Relaxed structures from a DFT study of a free-standing 0.73 nm thick (111) film of Mo (Im-3m); 8 atomic layers, with 5.8 H atoms/nm² adsorbed in an ordered layer on the top face

They can include metastable forms, forms that only their symmetry keeps from distorting, and reference structures, such as a clean host or a free molecule. Many lattices were held, and may come from another functional.

A film (1 H and 8 Mo atoms), relaxed in PBEsol:
9
Lattice="4.4605 0 0 2.2303 3.8629 0 0 0 21.4" pbc="T T F"
Mo 2.349 1.402 7.767
Mo 0.119 0.104 8.51
Mo 4.579 2.678 9.257
Mo 2.349 1.381 10.194
Mo 0.118 0.114 11.171
Mo 4.579 2.68 12.07
Mo 2.349 1.416 12.892
Mo 0.118 0.022 13.635
H 2.347 2.173 14.575

A film (1 H and 8 Mo atoms), relaxed in PBEsol:
9
Lattice="4.4605 0 0 2.2303 3.8629 0 0 0 21.4" pbc="T T F"
Mo 2.279 1.278 7.769
Mo 2.28 3.853 8.505
Mo 4.509 2.566 9.258
Mo 2.285 1.275 10.209
Mo 2.276 3.854 11.141
Mo 4.508 2.566 12.096
Mo 2.279 1.276 12.867
Mo 0.009 0.012 13.613
H 5.36 2.05 13.923

A film (1 H and 8 Mo atoms), relaxed in PBEsol:
9
Lattice="4.4605 0 0 2.2303 3.8629 0 0 0 21.4" pbc="T T F"
Mo 2.102 1.257 7.821
Mo 6.571 3.837 8.563
Mo 4.341 2.55 9.309
Mo 2.119 1.267 10.248
Mo 6.562 3.832 11.224
Mo 4.339 2.549 12.123
Mo 2.089 1.25 12.945
Mo 4.411 0.015 13.688
H 1.435 0.872 14.629

A film (1 H and 8 Mo atoms), relaxed in r2SCAN:
9
Lattice="4.4605 0 0 2.2303 3.8629 0 0 0 21.4" pbc="T T F"
Mo 2.109 1.261 7.761
Mo 6.571 3.837 8.519
Mo 4.338 2.548 9.305
Mo 2.118 1.266 10.217
Mo 6.562 3.832 11.24
Mo 4.334 2.546 12.123
Mo 2.082 1.245 12.977
Mo 4.407 0.012 13.73
H 1.449 0.88 14.678

A film (1 H and 8 Mo atoms), relaxed in PBEsol:
9
Lattice="4.4605 0 0 2.2303 3.8629 0 0 0 21.4" pbc="T T F"
Mo 2.295 1.348 7.743
Mo 0.064 0.06 8.479
Mo 4.526 2.636 9.232
Mo 2.289 1.345 10.183
Mo 0.067 0.062 11.115
Mo 4.527 2.636 12.071
Mo 2.295 1.348 12.841
Mo 0.103 0.083 13.588
H 3.665 2.139 13.895

A film (1 H and 8 Mo atoms), relaxed in r2SCAN:
9
Lattice="4.4605 0 0 2.2303 3.8629 0 0 0 21.4" pbc="T T F"
Mo 2.292 1.346 7.686
Mo 0.061 0.058 8.439
Mo 4.522 2.634 9.226
Mo 2.288 1.344 10.155
Mo 0.07 0.063 11.128
Mo 4.534 2.641 12.071
Mo 2.307 1.355 12.867
Mo 0.109 0.086 13.627
H 3.649 2.13 13.95
